Relaxed structures: F-43m GaN(110) on Pnma CaZrO3(100)

3 cells of GaN(110) on 1 of CaZrO3(100), with [1-1-2] along [001]; the film is strained by +2.7% and +1.2% in the plane and −0.8% along its normal. The learned potential PET-MAD placed the film on the substrate, for up to three pairs of terminations. DFT then relaxed up to 6 Å on each side of the interface, with the rest of the substrate held and the rest of the film rigid, and the same atoms of each slab alone.

The interface (14 Ca, 36 Ga, 36 N, 42 O and 14 Zr atoms), relaxed in r2SCAN+rVV10:
142
Lattice="5.572 0 0 0 7.9986 0 0 0 51.2" pbc="T T F"
O 3.696 0.136 6.769
O 3.696 3.867 6.763
O 0.54 2.001 7.259
Ca 2.909 6.001 7.443
Zr 5.404 0.099 7.681
Ca 2.717 2.005 7.72
Zr 5.404 3.903 7.678
O 5.246 6 7.722
O 1.7 4.42 8.745
O 1.697 7.573 8.749
O 4.57 0.414 9.445
O 4.569 3.583 9.441
O 2.192 2 10.209
Ca 0.105 6 10.168
Zr 2.747 0.003 10.463
Zr 2.748 3.997 10.463
O 3.389 5.998 10.658
Ca 5.497 2.001 10.853
O 1.116 4.466 11.653
O 1.117 7.531 11.655
O 3.882 0.454 12.219
O 3.882 3.545 12.219
O 0.597 2 13.131
Ca 2.711 5.999 13.068
Zr 0 0 13.37
Zr 0 3.999 13.37
O 4.975 5.999 13.609
Ca 2.861 2 13.672
O 1.69 4.454 14.521
O 1.69 7.544 14.521
O 4.475 0.454 15.102
O 4.475 3.545 15.102
O 2.189 2 16.014
Ca 0.075 5.999 15.951
Zr 2.786 0 16.253
Zr 2.786 3.999 16.253
O 3.383 5.999 16.491
Ca 5.497 2 16.555
O 1.096 4.454 17.403
O 1.096 7.544 17.403
O 3.882 0.454 17.985
O 3.882 3.545 17.985
Ca 2.711 5.999 18.834
O 0.597 2 18.897
Zr 0 0 19.135
Zr 0 3.999 19.135
Ca 2.861 2 19.437
O 4.975 5.999 19.374
O 1.69 4.454 20.286
O 1.69 7.544 20.286
O 4.452 0.54 20.776
O 4.481 3.627 20.901
O 2.202 1.981 21.692
Ca 5.545 5.769 21.856
Zr 2.853 0.025 21.952
Zr 2.735 3.946 22.048
Ca 5.534 2.088 22.232
O 3.213 5.995 22.233
O 0.996 4.046 23.131
O 4.255 0.644 23.425
O 1.559 7.979 23.623
O 3.83 3.568 23.814
O 5.206 6.017 24.278
Ca 2.788 6.037 24.541
Ca 2.793 1.758 24.916
Zr 5.474 7.931 24.893
Zr 5.483 4.143 25.042
O 0.214 2.026 25.444
O 1.706 4.545 25.752
O 3.635 7.667 25.812
N 4.435 4.847 27.017
N 0.631 7.583 27.053
N 2.571 2.205 27.226
Ga 0.801 1.525 27.29
Ga 2.64 4.101 27.288
Ga 4.408 6.806 27.304
Ga 1.598 6.875 28.636
Ga 3.5 1.51 28.716
N 5.326 2.234 28.729
Ga 5.361 4.204 28.667
N 1.618 4.907 28.727
N 3.44 7.53 28.777
Ga 0.709 1.537 30.306
N 2.552 2.216 30.305
Ga 2.554 4.201 30.302
N 4.408 4.876 30.26
Ga 4.407 6.856 30.323
N 0.677 7.552 30.259
Ga 1.62 6.87 31.845
Ga 3.485 1.534 31.867
N 5.33 2.218 31.863
Ga 5.341 4.198 31.852
N 1.613 4.888 31.863
N 3.467 7.55 31.874
Ga 0.697 1.534 33.432
N 2.545 2.216 33.432
Ga 2.555 4.2 33.432
N 4.402 4.882 33.432
Ga 4.412 6.866 33.432
N 0.688 7.549 33.432
Ga 3.483 1.534 35.01
N 5.331 2.216 35.009
Ga 5.341 4.2 35.01
N 1.616 4.882 35.009
Ga 1.626 6.866 35.01
N 3.474 7.549 35.009
Ga 0.697 1.534 36.587
N 2.545 2.216 36.587
Ga 2.555 4.2 36.587
N 4.402 4.882 36.587
Ga 4.412 6.866 36.587
N 0.688 7.549 36.587
Ga 3.483 1.534 38.165
N 5.331 2.216 38.165
Ga 5.341 4.2 38.165
N 1.616 4.882 38.165
Ga 1.626 6.866 38.165
N 3.474 7.549 38.165
Ga 0.697 1.534 39.743
N 2.545 2.216 39.743
Ga 2.555 4.2 39.743
N 4.402 4.882 39.743
Ga 4.412 6.866 39.743
N 0.688 7.549 39.743
Ga 3.491 1.528 41.292
N 5.339 2.21 41.319
Ga 5.349 4.194 41.292
N 1.624 4.876 41.319
Ga 1.634 6.86 41.292
N 3.482 7.542 41.319
Ga 0.714 1.521 42.938
N 2.536 2.221 42.9
Ga 2.571 4.187 42.938
N 4.394 4.887 42.9
Ga 4.428 6.853 42.938
N 0.679 7.553 42.9
Ga 3.667 1.395 44.232
Ga 5.524 4.061 44.232
Ga 1.809 6.727 44.232
N 5.303 2.233 44.449
N 1.588 4.899 44.449
N 3.446 7.565 44.449

The strained slab of F-43m GaN(110) alone (36 Ga and 36 N atoms), relaxed in r2SCAN+rVV10:
72
Lattice="5.572 0 0 0 7.9986 0 0 0 30.72" pbc="T T F"
N 2.519 2.235 6.71
N 4.376 4.901 6.71
N 0.662 7.567 6.71
Ga 0.879 1.399 6.923
Ga 2.736 4.065 6.923
Ga 4.594 6.731 6.923
Ga 3.496 1.524 8.226
Ga 5.354 4.19 8.226
Ga 1.639 6.856 8.226
N 5.319 2.225 8.261
N 1.604 4.891 8.261
N 3.462 7.557 8.261
N 2.55 2.213 9.846
N 4.407 4.879 9.846
N 0.692 7.545 9.846
Ga 0.703 1.53 9.865
Ga 2.56 4.196 9.865
Ga 4.417 6.863 9.865
Ga 3.483 1.535 11.414
N 5.329 2.219 11.421
Ga 5.34 4.202 11.415
N 1.615 4.885 11.421
Ga 1.625 6.868 11.414
N 3.472 7.551 11.421
Ga 0.699 1.535 12.991
N 2.547 2.217 12.991
Ga 2.557 4.201 12.991
N 4.404 4.883 12.991
Ga 4.414 6.867 12.991
N 0.69 7.549 12.991
Ga 3.485 1.535 14.569
N 5.333 2.217 14.568
Ga 5.343 4.201 14.569
N 1.618 4.883 14.568
Ga 1.628 6.867 14.569
N 3.476 7.549 14.568
Ga 0.699 1.535 16.146
N 2.547 2.217 16.146
Ga 2.557 4.201 16.146
N 4.404 4.883 16.146
Ga 4.414 6.867 16.146
N 0.69 7.549 16.146
Ga 3.485 1.535 17.724
N 5.333 2.217 17.724
Ga 5.343 4.201 17.724
N 1.618 4.883 17.724
Ga 1.628 6.867 17.724
N 3.476 7.549 17.724
Ga 0.699 1.535 19.302
N 2.547 2.217 19.302
Ga 2.557 4.201 19.302
N 4.404 4.883 19.302
Ga 4.414 6.867 19.302
N 0.69 7.549 19.302
Ga 3.494 1.529 20.851
N 5.341 2.211 20.878
Ga 5.351 4.195 20.851
N 1.627 4.877 20.878
Ga 1.636 6.861 20.851
N 3.484 7.543 20.878
Ga 0.716 1.522 22.497
N 2.538 2.221 22.459
Ga 2.573 4.188 22.497
N 4.396 4.888 22.459
Ga 4.43 6.854 22.497
N 0.681 7.554 22.459
Ga 3.669 1.395 23.791
Ga 5.526 4.061 23.791
Ga 1.811 6.728 23.791
N 5.305 2.234 24.008
N 1.59 4.9 24.008
N 3.448 7.566 24.008
